Relaxed point defects in BeHgTe2 (I-42d)

Each is one defect in a periodic cell, named by the atoms that it adds and removes. Nearby atoms may have rearranged, and its site needn't be the most stable one. Unless it was free, the lattice is the bulk crystal's, which may come from another functional.

One Te vacancy (Be12Hg12Te23, charge +2), relaxed in r2SCAN+rVV10:
47
Lattice="3.0639 -9.1917 -5.9008 3.0639 9.1917 -5.9008 9.1917 -3.0639 5.9008" pbc="T T T"
Be 6.119 -3.061 -8.905
Hg 9.555 -0.254 -8.528
Be 5.855 3.441 -8.513
Te 4.579 -4.274 -7.4
Te 7.614 -1.829 -7.379
Te 4.581 1.833 -7.355
Hg 6.496 -5.854 -6.223
Be 3.082 -3.048 -5.903
Be 9.19 -3.04 -5.91
Be 9.172 3.05 -5.886
Hg 6.145 0.028 -5.824
Hg 12.214 -0.021 -5.842
Hg 6.085 6.071 -5.817
Te 8.006 -4.512 -4.361
Te 14.099 -4.542 -4.408
Te 4.259 -1.52 -4.43
Te 10.37 -1.509 -4.413
Te 7.977 1.555 -4.404
Te 4.252 4.554 -4.405
Be 9.225 -6.113 -2.976
Hg 12.195 -3.026 -2.962
Be 3.018 0.003 -2.99
Hg 12.242 2.996 -2.996
Hg 6.115 -2.96 -2.937
Be 9.183 0.028 -2.935
Hg 6.145 3.068 -2.92
Te 10.69 -11.012 -1.519
Te 7.69 -7.285 -1.468
Te 4.642 -4.881 -1.482
Te 10.741 -4.917 -1.48
Te 1.567 -1.285 -1.501
Te 7.694 -1.206 -1.456
Te 4.587 1.146 -1.485
Te 10.721 1.224 -1.461
Te 7.66 4.931 -1.468
Be 11.958 5.732 -0.382
Hg 9.191 -3.095 0.013
Be 6.161 -0.001 -0.007
Be 12.225 -0.017 0
Hg 9.172 3.062 0
Te 11.085 -7.71 1.418
Te 4.949 -1.588 1.403
Te 7.353 -4.629 1.472
Te 11.016 -1.541 1.461
Te 7.328 1.531 1.477
Be 6.128 -3.099 2.917
Hg 9.197 -0.005 2.889

One Te vacancy (Be12Hg12Te23, charge -2), relaxed in r2SCAN+rVV10:
47
Lattice="3.0639 -9.1917 -5.9008 3.0639 9.1917 -5.9008 9.1917 -3.0639 5.9008" pbc="T T T"
Be 6.218 -3.025 -8.779
Hg 7.762 1.188 -8.832
Be 6.238 3.07 -8.572
Te 7.864 -1.717 -7.527
Te 4.809 -4.357 -7.257
Te 4.634 1.868 -7.219
Hg 4.625 -7.322 -5.87
Be 3.178 -3.145 -5.941
Be 9.198 -3.06 -5.908
Hg 6.264 -0.143 -5.855
Be 3.065 3.092 -5.826
Te 7.939 -4.742 -4.657
Te 14.296 -4.441 -4.423
Te 4.335 -1.598 -4.413
Te 10.46 -1.538 -4.411
Te 8.03 1.569 -4.405
Te 4.333 4.62 -4.381
Hg 6.319 -3.184 -3.081
Be 9.188 -6.065 -3.023
Be 3.184 -0.017 -2.95
Hg 12.344 -3.021 -2.906
Be 9.228 0.004 -2.944
Hg 6.082 2.973 -2.809
Te 7.617 -7.359 -1.634
Te 1.607 -1.351 -1.601
Te 10.809 -4.957 -1.501
Te 7.706 -1.25 -1.492
Te 7.706 4.939 -1.518
Te 10.762 1.238 -1.446
Te 4.664 -4.766 -1.348
Te 4.531 1.219 -1.338
Hg 9.117 -9.138 -0.121
Be 6.245 -6.122 -0.033
Hg 9.296 -3.069 -0.027
Be 6.143 -0.055 -0.021
Hg 9.297 3.206 0.036
Hg 3.174 -2.907 0.226
Te 11.238 -7.896 1.412
Te 7.411 1.576 1.417
Te 7.452 -4.631 1.477
Te 11.074 -1.523 1.531
Te 4.898 -1.327 1.648
Hg 9.331 -6.325 2.818
Be 6.129 -3.042 2.824
Hg 9.248 0.165 2.99
Te 7.641 -1.836 4.304
Be 9.261 -3.084 5.606

One Te vacancy (Be12Hg12Te23, charge -1, atomic moments summing to 0.6 μB), relaxed in r2SCAN+rVV10:
47
Lattice="3.0639 -9.1917 -5.9008 3.0639 9.1917 -5.9008 9.1917 -3.0639 5.9008" pbc="T T T"
Hg 7.92 1.224 -8.859
Be 6.219 -3.031 -8.785
Be 6.208 3.125 -8.617
Te 7.836 -1.68 -7.55
Te 4.663 1.833 -7.289
Te 4.818 -4.394 -7.236
Be 3.171 -3.137 -5.971
Be 9.189 -3.041 -5.922
Be 3.096 3.076 -5.859
Hg 4.854 -7.399 -5.817
Hg 6.245 -0.136 -5.837
Te 7.905 -4.725 -4.679
Te 14.269 -4.486 -4.435
Te 4.323 -1.6 -4.425
Te 10.427 -1.537 -4.407
Te 8.002 1.57 -4.386
Te 4.331 4.605 -4.391
Hg 6.307 -3.163 -3.079
Be 9.165 -6.056 -3.05
Be 3.167 -0.017 -2.968
Hg 12.319 -3.043 -2.948
Be 9.204 0.007 -2.931
Hg 6.089 3.018 -2.812
Te 7.606 -7.349 -1.612
Te 1.62 -1.348 -1.586
Te 10.785 -4.954 -1.521
Te 7.673 -1.24 -1.478
Te 7.714 4.946 -1.49
Te 4.652 -4.78 -1.367
Te 4.531 1.218 -1.354
Te 10.763 1.221 -1.449
Hg 9.109 -9.17 -0.092
Be 6.207 -6.117 -0.002
Hg 9.28 -3.065 -0.033
Be 6.121 -0.045 0.02
Hg 9.274 3.159 0.022
Hg 3.176 -2.911 0.253
Te 11.213 -7.856 1.396
Te 7.393 1.569 1.434
Te 7.437 -4.614 1.483
Te 11.083 -1.526 1.498
Te 4.891 -1.337 1.686
Hg 9.293 -6.31 2.822
Be 6.157 -3.039 2.883
Hg 9.279 0.174 2.967
Te 7.701 -1.808 4.345
Be 9.266 -3.118 5.652

One interstitial Te atom (Be12Hg12Te25, charge -2), loosely relaxed in r2SCAN+rVV10:
49
Lattice="3.0639 -9.1917 -5.9008 3.0639 9.1917 -5.9008 9.1917 -3.0639 5.9008" pbc="T T T"
Be 6.241 -3.036 -8.947
Te 7.767 -1.707 -7.484
Te 4.667 1.916 -7.526
Te 5.198 -3.823 -7.002
Hg 12.106 -0.183 -6.095
Hg 6.172 -6.233 -5.99
Be 3.148 -3.074 -5.983
Be 9.124 -3.042 -5.935
Hg 6.066 -0.014 -5.946
Te 4.293 -7.715 -4.532
Te 7.95 1.511 -4.478
Te 4.276 4.585 -4.528
Te 7.953 -4.575 -4.42
Te 14.115 -4.61 -4.407
Te 10.328 -1.552 -4.399
Te 4.24 -1.528 -4.384
Be 3.139 -6.115 -3.131
Be 9.092 6.046 -3.087
Hg 6.246 -9.12 -3.025
Hg 6.156 -2.999 -3.018
Hg 12.258 -3.025 -2.955
Be 9.113 -0.025 -2.963
Hg 12.35 2.658 -3.029
Hg 6.06 3.033 -3.016
Be 9.174 -6.035 -2.938
Be 3.034 -0.079 -2.9
Te 4.576 -4.905 -1.556
Te 1.422 -1.236 -1.558
Te 4.578 1.142 -1.577
Te 7.509 4.946 -1.608
Hg 12.116 -8.799 -1.486
Te 7.693 -7.267 -1.477
Te 10.799 -4.959 -1.546
Te 7.667 -1.25 -1.452
Te 10.602 1.136 -1.416
Hg 9.258 3.281 -0.2
Hg 3.046 -2.996 -0.12
Be 6.118 0.023 -0.067
Be 12.298 -0.041 -0.103
Be 6.082 -6.108 -0.047
Hg 9.148 -3.213 0.019
Be 12.2 6.059 -0.04
Te 11.104 -7.796 1.179
Te 11.317 -1.813 1.246
Te 7.062 1.888 1.182
Te 4.955 -1.523 1.382
Te 7.31 -4.694 1.493
Te 9.354 0.231 1.65
Te 7.455 -2.168 4.429

One interstitial Te atom (Be12Hg12Te25, charge -1, atomic moments summing to 0.6 μB), loosely relaxed in r2SCAN+rVV10:
49
Lattice="3.0639 -9.1917 -5.9008 3.0639 9.1917 -5.9008 9.1917 -3.0639 5.9008" pbc="T T T"
Be 6.183 -3.096 -8.918
Te 4.678 1.893 -7.525
Te 7.679 -1.825 -7.426
Te 4.961 -4.042 -7.108
Be 9.156 -3.081 -5.946
Be 3.144 -3.003 -5.924
Hg 6.1 0.008 -5.949
Hg 12.08 -0.013 -5.851
Hg 6.247 -6.237 -5.842
Te 4.304 -7.717 -4.482
Te 7.966 1.528 -4.486
Te 4.26 4.567 -4.511
Te 7.974 -4.572 -4.397
Te 14.12 -4.645 -4.405
Te 10.312 -1.584 -4.383
Te 4.272 -1.498 -4.396
Be 3.148 -6.114 -3.079
Hg 6.175 -9.205 -2.962
Hg 12.279 -3.051 -2.965
Hg 6.144 -3.01 -3.047
Be 9.124 -0.005 -2.982
Hg 6.105 3.066 -3.011
Be 9.18 -6.091 -2.934
Be 3.023 -0.05 -2.931
Hg 12.16 -9.066 -1.633
Te 10.793 -4.977 -1.553
Te 4.547 1.196 -1.602
Te 10.726 1.184 -1.561
Te 7.592 4.961 -1.611
Te 7.661 -7.302 -1.487
Te 4.599 -4.889 -1.539
Te 1.459 -1.236 -1.536
Te 7.624 -1.205 -1.5
Te 10.46 -11.282 -1.287
Hg 9.31 3.216 -0.229
Hg 9.129 -3.168 -0.133
Hg 3.06 -3.033 -0.056
Be 6.067 0.05 -0.098
Be 12.311 -0.04 -0.125
Be 6.1 -6.099 -0.045
Be 12.229 6.049 -0.003
Te 7.042 1.906 1.129
Te 11.306 -1.835 1.179
Te 11.131 -7.73 1.279
Te 4.949 -1.493 1.4
Te 7.335 -4.619 1.451
Te 9.294 0.168 1.503
Hg 9.272 -6.299 2.802
Be 6.099 -3.06 2.826

One interstitial Hg atom (Be12Hg13Te24, charge +2), loosely relaxed in r2SCAN+rVV10:
49
Lattice="3.0639 -9.1917 -5.9008 3.0639 9.1917 -5.9008 9.1917 -3.0639 5.9008" pbc="T T T"
Be 6.21 -3.012 -8.837
Te 4.71 -4.235 -7.368
Te 4.74 1.748 -7.379
Te 7.666 -1.79 -7.343
Be 3.181 2.94 -5.958
Be 3.191 -9.115 -5.89
Hg 6.227 -6.078 -5.86
Be 3.143 -3.085 -5.912
Be 9.15 -3.018 -5.911
Be 9.199 3.044 -5.872
Hg 6.167 6.061 -5.9
Hg 6.148 -0.052 -5.785
Te 10.388 -1.507 -4.47
Te 4.247 4.592 -4.466
Te 4.407 -7.625 -4.417
Te 8.048 -4.579 -4.383
Te 4.308 -1.585 -4.38
Te 7.969 1.553 -4.397
Te 14.218 -4.339 -4.247
Be 3.142 -6.158 -2.961
Be 9.086 -0.049 -2.992
Hg 6.033 2.996 -3.032
Hg 6.187 -9.187 -2.903
Be 9.16 -6.173 -2.886
Hg 6.144 -3.084 -2.885
Be 3.119 -0.023 -2.945
Hg 12.058 -2.949 -2.771
Te 10.965 0.953 -1.776
Te 7.544 5.127 -1.696
Te 10.813 -11.016 -1.46
Te 4.632 -4.951 -1.456
Te 7.672 -7.359 -1.395
Te 10.743 -4.983 -1.45
Te 1.611 -1.209 -1.434
Te 7.687 -1.246 -1.433
Te 4.616 1.199 -1.44
Hg 10.708 2.96 -0.126
Hg 9.258 -9.194 0.025
Hg 9.222 -3.102 0.017
Be 6.104 -0.082 0.005
Hg 7.849 3.171 0.019
Te 11.153 -7.7 1.442
Te 11.127 -1.595 1.427
Te 7.383 -4.635 1.497
Te 4.906 -1.582 1.483
Te 7.278 1.263 1.715
Hg 9.416 -6.022 2.786
Be 6.293 -3.011 2.903
Hg 9.496 -0.089 3.075

One interstitial Hg atom (Be12Hg13Te24, charge +1, atomic moments summing to 0.6 μB), loosely relaxed in r2SCAN+rVV10:
49
Lattice="3.0639 -9.1917 -5.9008 3.0639 9.1917 -5.9008 9.1917 -3.0639 5.9008" pbc="T T T"
Be 6.234 -3.026 -8.823
Te 4.682 -4.238 -7.394
Te 4.737 1.748 -7.378
Te 7.685 -1.805 -7.318
Be 3.184 2.924 -5.952
Be 3.207 -9.094 -5.879
Hg 6.222 -6.042 -5.872
Be 3.144 -3.07 -5.912
Be 9.165 -3.026 -5.889
Hg 6.144 6.048 -5.871
Hg 6.161 -0.042 -5.821
Be 9.18 3.045 -5.841
Te 10.412 -1.54 -4.46
Te 4.235 4.567 -4.46
Te 4.422 -7.591 -4.414
Te 8.045 -4.571 -4.373
Te 4.311 -1.569 -4.375
Te 7.992 1.53 -4.365
Te 14.326 -4.343 -4.229
Be 9.16 -0.054 -2.961
Hg 6.051 2.998 -3.03
Hg 6.184 -9.184 -2.898
Be 9.14 -6.155 -2.861
Be 3.143 -6.141 -2.945
Hg 6.168 -3.064 -2.89
Hg 12.158 -3.026 -2.874
Be 3.111 -0.013 -2.944
Te 11.088 0.893 -1.825
Te 7.451 5.16 -1.712
Te 10.747 -4.956 -1.453
Te 10.801 -11.03 -1.449
Te 7.657 -7.35 -1.364
Te 4.64 -4.931 -1.448
Te 1.617 -1.197 -1.425
Te 7.7 -1.22 -1.411
Te 4.606 1.208 -1.444
Hg 10.64 2.995 -0.202
Hg 7.961 3.02 -0.128
Hg 9.263 -9.198 0.034
Hg 9.204 -3.112 0.027
Be 6.076 -0.078 0.015
Te 11.157 -7.68 1.445
Te 11.103 -1.587 1.437
Te 7.354 -4.623 1.526
Te 4.884 -1.584 1.473
Te 7.16 1.263 1.755
Hg 9.397 -6.011 2.818
Be 6.222 -3.016 2.941
Hg 9.393 -0.043 2.998

Te in place of one Be atom (Be11Hg12Te25, charge +2), relaxed in r2SCAN+rVV10:
48
Lattice="3.0639 -9.1917 -5.9008 3.0639 9.1917 -5.9008 9.1917 -3.0639 5.9008" pbc="T T T"
Be 6.169 -3.154 -8.761
Be 6.085 3.135 -8.799
Hg 9.341 -0.125 -8.665
Te 4.615 -4.331 -7.301
Te 7.67 -1.885 -7.345
Te 4.629 1.876 -7.342
Hg 6.265 -6.109 -5.934
Be 9.211 -3.079 -5.89
Hg 6.182 0.006 -5.896
Be 3.075 3.076 -5.916
Be 9.164 3.054 -5.918
Hg 12.182 0.054 -5.803
Hg 6.127 6.016 -5.82
Te 4.322 -1.544 -4.476
Te 8.009 -4.568 -4.398
Te 10.385 -1.526 -4.415
Te 7.982 1.546 -4.427
Te 4.26 4.572 -4.398
Te 4.496 -7.514 -4.169
Te 13.781 -4.838 -4.057
Be 3.161 0.053 -3.071
Hg 12.145 2.943 -3.107
Be 9.191 -6.121 -2.953
Be 9.174 0.013 -2.96
Hg 6.152 -3.036 -2.944
Hg 6.171 3.08 -2.945
Hg 12.074 -2.912 -2.705
Te 10.534 -10.714 -1.817
Te 1.76 -1.469 -1.801
Te 7.668 -7.309 -1.454
Te 4.619 -4.894 -1.484
Te 7.668 -1.205 -1.478
Te 4.612 1.216 -1.514
Te 10.723 1.204 -1.48
Te 7.677 4.948 -1.477
Te 10.666 -4.93 -1.411
Hg 9.122 3.009 -0.105
Be 12.251 -6.123 -0.01
Hg 9.127 -3.059 0.031
Be 6.113 -0.012 -0.048
Te 12.165 6.069 -0.017
Te 11.07 -7.686 1.434
Te 4.854 -1.529 1.389
Te 11.057 -1.542 1.409
Te 7.277 1.54 1.435
Te 7.291 -4.6 1.463
Hg 9.356 0.194 2.716
Be 6.037 -3.069 2.853

Te in place of one Be atom (Be11Hg12Te25, charge +3, atomic moments summing to 0.7 μB), relaxed in r2SCAN+rVV10:
48
Lattice="3.0639 -9.1917 -5.9008 3.0639 9.1917 -5.9008 9.1917 -3.0639 5.9008" pbc="T T T"
Be 6.198 -3.137 -8.77
Be 6.051 3.13 -8.793
Hg 9.34 -0.141 -8.661
Te 4.616 -4.295 -7.317
Te 7.657 -1.865 -7.322
Te 4.629 1.863 -7.319
Hg 6.284 -6.092 -5.95
Be 9.21 -3.079 -5.893
Hg 6.171 0.007 -5.85
Be 9.16 3.038 -5.93
Be 3.078 3.086 -5.916
Hg 12.171 0.047 -5.801
Hg 6.147 6.007 -5.823
Te 8 -4.56 -4.401
Te 4.275 -1.548 -4.435
Te 10.374 -1.524 -4.418
Te 7.98 1.548 -4.423
Te 4.269 4.578 -4.401
Te 4.487 -7.499 -4.169
Te 13.794 -4.802 -4.061
Be 3.145 0.108 -3.061
Hg 12.113 2.924 -3.13
Be 9.181 -6.118 -2.964
Be 9.175 0.022 -2.958
Hg 6.173 3.084 -2.951
Be 9.11 6.056 -3.045
Hg 6.161 -3.02 -2.948
Hg 12.057 -2.882 -2.695
Te 1.74 -1.45 -1.811
Te 7.668 -7.318 -1.467
Te 4.633 -4.907 -1.516
Te 7.67 -1.199 -1.483
Te 4.621 1.223 -1.511
Te 10.721 1.206 -1.472
Te 7.676 4.925 -1.461
Te 10.674 -4.943 -1.435
Hg 9.108 2.983 -0.089
Be 12.242 -6.12 -0.006
Hg 9.141 -3.054 -0.003
Be 6.122 -0.015 -0.049
Te 12.194 6.07 -0.015
Te 11.057 -7.688 1.432
Te 7.305 -4.606 1.424
Te 4.895 -1.539 1.415
Te 11.046 -1.532 1.391
Te 7.271 1.519 1.464
Hg 9.375 0.199 2.718
Te 7.502 -1.585 4.095

Te in place of one Be atom (Be11Hg12Te25, charge +1, atomic moments summing to 0.6 μB), relaxed in r2SCAN+rVV10:
48
Lattice="3.0639 -9.1917 -5.9008 3.0639 9.1917 -5.9008 9.1917 -3.0639 5.9008" pbc="T T T"
Be 6.188 -3.116 -8.709
Te 7.754 -1.852 -7.359
Te 4.673 1.933 -7.31
Te 4.706 -4.337 -7.233
Be 3.091 -3.064 -5.918
Be 9.226 -3.078 -5.878
Hg 6.245 0.01 -5.925
Be 3.096 3.134 -5.905
Hg 12.179 0.052 -5.801
Hg 6.203 5.995 -5.838
Hg 6.119 -6.286 -5.696
Te 4.361 -1.512 -4.5
Te 4.169 -7.739 -4.408
Te 8.006 -4.608 -4.425
Te 10.375 -1.506 -4.378
Te 7.984 1.599 -4.411
Te 4.272 4.637 -4.384
Te 13.762 -4.76 -3.92
Be 3.239 0.122 -3.089
Be 3.122 -6.126 -2.962
Hg 6.185 -3.038 -2.973
Hg 6.085 -9.092 -2.949
Be 9.181 -6.117 -2.933
Be 9.184 0.071 -2.939
Hg 6.184 3.151 -2.899
Hg 12.053 -2.825 -2.598
Te 1.896 -1.46 -1.854
Te 10.567 -10.744 -1.775
Te 7.665 -7.323 -1.451
Te 4.653 -4.905 -1.519
Te 7.679 -1.187 -1.481
Te 4.642 1.287 -1.494
Te 10.743 1.275 -1.466
Te 10.668 -4.933 -1.395
Te 7.735 4.958 -1.425
Te 11.706 5.358 -0.541
Be 6.101 -0.021 -0.054
Be 6.131 -6.108 -0.016
Hg 9.142 -3.033 0.047
Hg 9.117 2.983 0.067
Te 11.111 -7.718 1.41
Te 4.816 -1.476 1.415
Te 11.077 -1.5 1.41
Te 7.292 -4.558 1.476
Te 7.26 1.479 1.505
Hg 9.154 -6.231 2.728
Hg 9.403 0.222 2.816
Be 6.022 -2.994 2.855

Hg in place of one Te atom (Be12Hg13Te23, charge -2), loosely relaxed in r2SCAN+rVV10:
48
Lattice="3.0639 -9.1917 -5.9008 3.0639 9.1917 -5.9008 9.1917 -3.0639 5.9008" pbc="T T T"
Be 6.154 -3.056 -8.863
Be 6.306 2.935 -8.597
Hg 7.842 1.057 -8.478
Te 7.794 -1.796 -7.512
Te 4.777 -4.322 -7.337
Te 4.603 1.834 -7.233
Be 9.317 -2.979 -5.992
Be 3.204 -3.173 -5.922
Hg 6.215 -0.163 -5.827
Hg 3.929 -7.709 -5.266
Hg 6.159 -6.195 -5.092
Te 14.088 -4.616 -4.473
Te 8.262 -4.439 -4.384
Te 4.307 -1.617 -4.377
Te 10.515 -1.485 -4.438
Te 8.023 1.538 -4.437
Te 4.289 4.594 -4.439
Hg 6.256 -3.102 -2.95
Be 9.227 -0.004 -2.968
Be 9.272 -6.11 -2.922
Hg 12.323 -3.052 -2.915
Be 3.106 -0.01 -2.949
Hg 6.065 2.98 -2.891
Te 7.631 -7.361 -1.598
Te 1.492 -1.295 -1.606
Te 7.695 4.88 -1.553
Te 10.745 1.225 -1.49
Te 10.833 -4.97 -1.424
Te 4.638 -4.793 -1.359
Te 7.718 -1.209 -1.449
Te 4.55 1.206 -1.411
Be 11.977 5.925 -0.333
Hg 9.193 -9.134 -0.136
Be 6.233 -6.123 -0.032
Hg 9.237 -3.109 -0.008
Be 6.077 -0.071 -0.016
Be 12.21 0 0.033
Hg 3.07 -2.915 0.117
Hg 9.147 3.029 0.05
Te 11.284 -7.935 1.418
Te 7.413 -4.655 1.479
Te 11.042 -1.543 1.5
Te 7.329 1.481 1.485
Te 4.769 -1.353 1.578
Be 6.007 -3.057 2.72
Hg 9.366 -6.341 2.822
Hg 9.252 0.064 3.056
Te 7.501 -1.884 4.196

Hg in place of one Te atom (Be12Hg13Te23, charge -4), relaxed in r2SCAN+rVV10:
48
Lattice="3.0639 -9.1917 -5.9008 3.0639 9.1917 -5.9008 9.1917 -3.0639 5.9008" pbc="T T T"
Be 6.146 -3.05 -8.814
Be 5.973 3.171 -8.733
Te 7.768 -1.911 -7.392
Te 4.682 -4.227 -7.313
Te 4.579 1.878 -7.215
Hg 6.271 -0.069 -5.951
Be 9.233 -3.11 -5.891
Be 3.124 -3.029 -5.931
Hg 5.736 -6.542 -5.414
Te 8.066 -4.665 -4.49
Hg 3.374 -7.655 -4.379
Te 14.165 -4.553 -4.447
Te 4.304 -1.511 -4.428
Te 10.461 -1.534 -4.445
Te 8.033 1.549 -4.418
Te 4.273 4.598 -4.418
Hg 5.712 -8.907 -3.484
Hg 6.186 -3.186 -3.081
Be 9.256 -0.012 -2.97
Be 9.173 -6.127 -2.915
Hg 12.334 -3.005 -2.917
Be 3.099 0.008 -2.938
Hg 6.113 3.052 -2.876
Te 7.645 -7.376 -1.515
Te 4.581 -4.938 -1.496
Te 10.78 -4.918 -1.502
Te 7.7 -1.256 -1.542
Te 1.563 -1.213 -1.457
Te 4.636 1.173 -1.462
Te 10.751 1.213 -1.475
Te 7.736 4.867 -1.454
Be 6.161 -0.094 -0.069
Hg 9.236 -9.125 -0.033
Be 6.171 -6.159 -0.049
Hg 9.2 -3.103 -0.023
Hg 3.22 -3.015 0.077
Be 12.19 -0.019 0.083
Hg 9.216 2.974 0.277
Te 7.302 -4.615 1.446
Te 11.052 -7.567 1.48
Te 5.009 -1.468 1.526
Te 10.978 -1.531 1.546
Te 7.251 1.431 1.533
Hg 9.219 -6.06 2.929
Be 6.113 -3.069 2.888
Hg 9.213 0.099 3.123
Te 7.62 -1.885 4.37
Be 9.121 -3.123 5.749

Hg in place of one Te atom (Be12Hg13Te23, charge +1, atomic moments summing to 0.5 μB), loosely relaxed in r2SCAN+rVV10:
48
Lattice="3.0639 -9.1917 -5.9008 3.0639 9.1917 -5.9008 9.1917 -3.0639 5.9008" pbc="T T T"
Be 6.128 -3.066 -8.857
Be 6.082 3.186 -8.646
Te 4.574 -4.322 -7.387
Te 7.677 -1.828 -7.422
Te 4.635 1.801 -7.349
Hg 6.402 -5.965 -6.116
Be 3.079 -3.109 -5.877
Be 9.176 -3.05 -5.903
Hg 12.208 -0.06 -5.871
Be 9.201 3.058 -5.85
Hg 6.169 -0.07 -5.849
Hg 6.105 6.149 -5.804
Hg 4.035 -7.77 -4.573
Te 14.113 -4.584 -4.432
Te 7.98 -4.547 -4.354
Te 4.259 -1.556 -4.409
Te 10.38 -1.551 -4.383
Te 7.971 1.522 -4.398
Te 4.257 4.562 -4.411
Be 3.015 -0.026 -2.972
Hg 12.258 2.996 -2.976
Be 9.1 6.122 -2.965
Hg 6.047 -8.938 -2.933
Be 9.21 -6.12 -2.926
Hg 12.249 -3.073 -2.934
Hg 6.096 -3.023 -2.883
Be 9.171 -0.005 -2.922
Hg 6.123 3.052 -2.933
Te 10.64 -11.037 -1.545
Te 1.522 -1.265 -1.501
Te 4.582 1.135 -1.476
Te 10.73 1.197 -1.465
Te 7.718 -7.291 -1.397
Te 4.614 -4.895 -1.407
Te 10.75 -4.934 -1.446
Te 7.672 -1.228 -1.424
Te 7.636 4.895 -1.445
Be 12.103 6.014 -0.21
Hg 9.186 -3.108 0.045
Be 6.117 -0.045 0.034
Be 12.256 -0.022 -0.007
Hg 9.181 3.043 0.014
Te 11.111 -7.783 1.457
Te 7.318 -4.598 1.517
Te 4.836 -1.48 1.524
Te 11.039 -1.542 1.467
Te 7.306 1.532 1.481
Hg 9.157 -0.031 2.905

Hg in place of one Te atom (Be12Hg13Te23, charge -1, atomic moments summing to 0.6 μB), loosely relaxed in r2SCAN+rVV10:
48
Lattice="3.0639 -9.1917 -5.9008 3.0639 9.1917 -5.9008 9.1917 -3.0639 5.9008" pbc="T T T"
Be 6.187 -3.022 -8.861
Be 6.284 2.967 -8.555
Hg 7.943 1.148 -8.527
Te 7.806 -1.768 -7.52
Te 4.703 -4.271 -7.397
Te 4.609 1.823 -7.227
Be 9.231 -3.017 -5.963
Be 3.153 -3.171 -5.901
Hg 6.211 -0.166 -5.854
Hg 6.284 -6.163 -5.714
Hg 3.989 -7.62 -5.286
Te 14.135 -4.559 -4.453
Te 8.099 -4.513 -4.384
Te 4.296 -1.614 -4.395
Te 10.452 -1.544 -4.4
Te 8.024 1.516 -4.43
Te 4.291 4.595 -4.419
Be 3.089 -0.031 -2.971
Be 9.228 -6.132 -2.925
Hg 6.175 -3.095 -2.889
Hg 12.307 -3.055 -2.894
Be 9.209 -0.017 -2.938
Hg 6.125 3.018 -2.947
Te 1.535 -1.321 -1.593
Te 7.645 -7.373 -1.547
Te 4.645 1.135 -1.488
Te 10.735 1.213 -1.463
Te 7.674 4.888 -1.512
Te 10.798 -4.975 -1.437
Te 7.717 -1.243 -1.426
Te 4.616 -4.799 -1.29
Be 12.051 5.91 -0.35
Hg 9.155 -9.193 -0.068
Be 6.237 -6.127 0.007
Hg 9.242 -3.122 0.018
Be 6.121 -0.097 0.034
Be 12.223 0 0.043
Hg 9.186 3.069 0.048
Hg 3.093 -2.893 0.193
Te 11.27 -7.944 1.446
Te 7.407 -4.644 1.513
Te 11.045 -1.543 1.506
Te 7.339 1.513 1.475
Te 4.791 -1.331 1.642
Hg 9.332 -6.343 2.837
Be 6.012 -3.06 2.782
Hg 9.214 0.035 3.006
Te 7.533 -1.887 4.25

Be in place of one Te atom (Be13Hg12Te23, charge +2), relaxed in r2SCAN+rVV10:
48
Lattice="3.0639 -9.1917 -5.9008 3.0639 9.1917 -5.9008 9.1917 -3.0639 5.9008" pbc="T T T"
Be 6.119 -3.146 -8.837
Be 5.793 3.408 -8.592
Te 7.689 -1.676 -7.644
Te 4.555 1.804 -7.403
Te 4.788 -4.485 -7.177
Be 9.122 -2.988 -6.119
Be 3.143 -3.154 -5.984
Hg 6.181 -0.045 -5.932
Be 9.165 3.012 -5.907
Hg 12.355 -0.435 -5.706
Hg 5.966 6.285 -5.628
Hg 5.942 -6.746 -5.452
Te 4.233 -1.523 -4.52
Te 4.226 4.512 -4.455
Te 7.892 -4.62 -4.444
Te 14.072 -4.645 -4.427
Te 10.24 -1.603 -4.427
Te 7.912 1.545 -4.432
Hg 5.857 -8.803 -3.45
Be 6.204 -6.267 -3.056
Hg 12.12 2.975 -3.102
Hg 12.198 -3.066 -3.012
Hg 6.173 -2.812 -3.048
Be 3.043 0.013 -3.028
Be 9.125 0.031 -2.966
Be 9.117 6.113 -2.987
Be 9.193 -6.08 -2.928
Hg 6.063 3.038 -2.92
Te 4.673 -4.948 -1.635
Te 1.544 -1.35 -1.625
Te 10.798 -4.953 -1.502
Te 4.539 1.18 -1.482
Te 10.671 1.212 -1.501
Te 7.616 4.894 -1.511
Te 7.692 -7.391 -1.44
Te 7.714 -1.223 -1.426
Be 11.96 5.621 -0.413
Be 12.186 -0.052 -0.065
Be 6.106 -0.033 -0.055
Hg 9.244 -3.153 0
Hg 9.094 3.021 0.008
Te 11 -7.73 1.348
Te 7.263 -4.579 1.405
Te 4.872 -1.47 1.485
Te 10.985 -1.525 1.453
Te 7.272 1.506 1.499
Hg 9.276 0.174 2.936
Te 7.709 -1.901 4.28

Be in place of one Te atom (Be13Hg12Te23, charge +4), loosely relaxed in r2SCAN+rVV10:
48
Lattice="3.0639 -9.1917 -5.9008 3.0639 9.1917 -5.9008 9.1917 -3.0639 5.9008" pbc="T T T"
Be 6.152 -3.11 -8.999
Be 5.761 -0.26 -8.272
Te 4.64 -4.263 -7.463
Te 7.615 -1.697 -7.535
Te 4.669 1.774 -7.534
Hg 6.538 -5.835 -6.258
Be 3.155 -3.047 -5.971
Be 9.241 -2.967 -5.862
Hg 6.127 6.074 -5.897
Hg 6.168 0.082 -5.509
Te 10.391 -1.332 -4.52
Te 4.323 4.539 -4.47
Te 8.041 -4.463 -4.413
Te 14.147 -4.431 -4.376
Te 4.271 -1.55 -4.42
Te 8.036 1.663 -4.378
Be 9.238 -6.074 -3.025
Hg 11.87 -3.043 -3.024
Be 3.063 0.026 -2.994
Hg 6.201 -2.939 -2.933
Be 9.23 0.097 -2.924
Hg 6.135 3.113 -2.867
Hg 6.615 -9.343 -2.795
Be 2.919 -5.743 -2.734
Te 7.728 -7.248 -1.502
Te 4.7 -4.86 -1.533
Te 10.723 -4.938 -1.457
Te 1.615 -1.254 -1.512
Te 7.751 -1.163 -1.479
Te 4.624 1.161 -1.488
Te 10.821 1.272 -1.477
Te 7.665 5.041 -1.492
Be 12.052 5.824 -0.39
Hg 8.97 2.945 -0.228
Hg 9.277 -9.162 -0.075
Be 6.148 -6.102 -0.038
Hg 9.175 -3.064 0.008
Be 6.198 0.006 -0.031
Be 12.234 -0.02 0.027
Te 5.001 -1.617 1.341
Te 11.143 -7.673 1.363
Te 11.068 -1.567 1.415
Te 7.38 -4.625 1.459
Te 7.339 1.521 1.488
Hg 9.267 -6.138 2.845
Hg 9.288 0.017 2.829
Be 6.191 -3.069 2.888
Te 7.707 -1.793 4.319
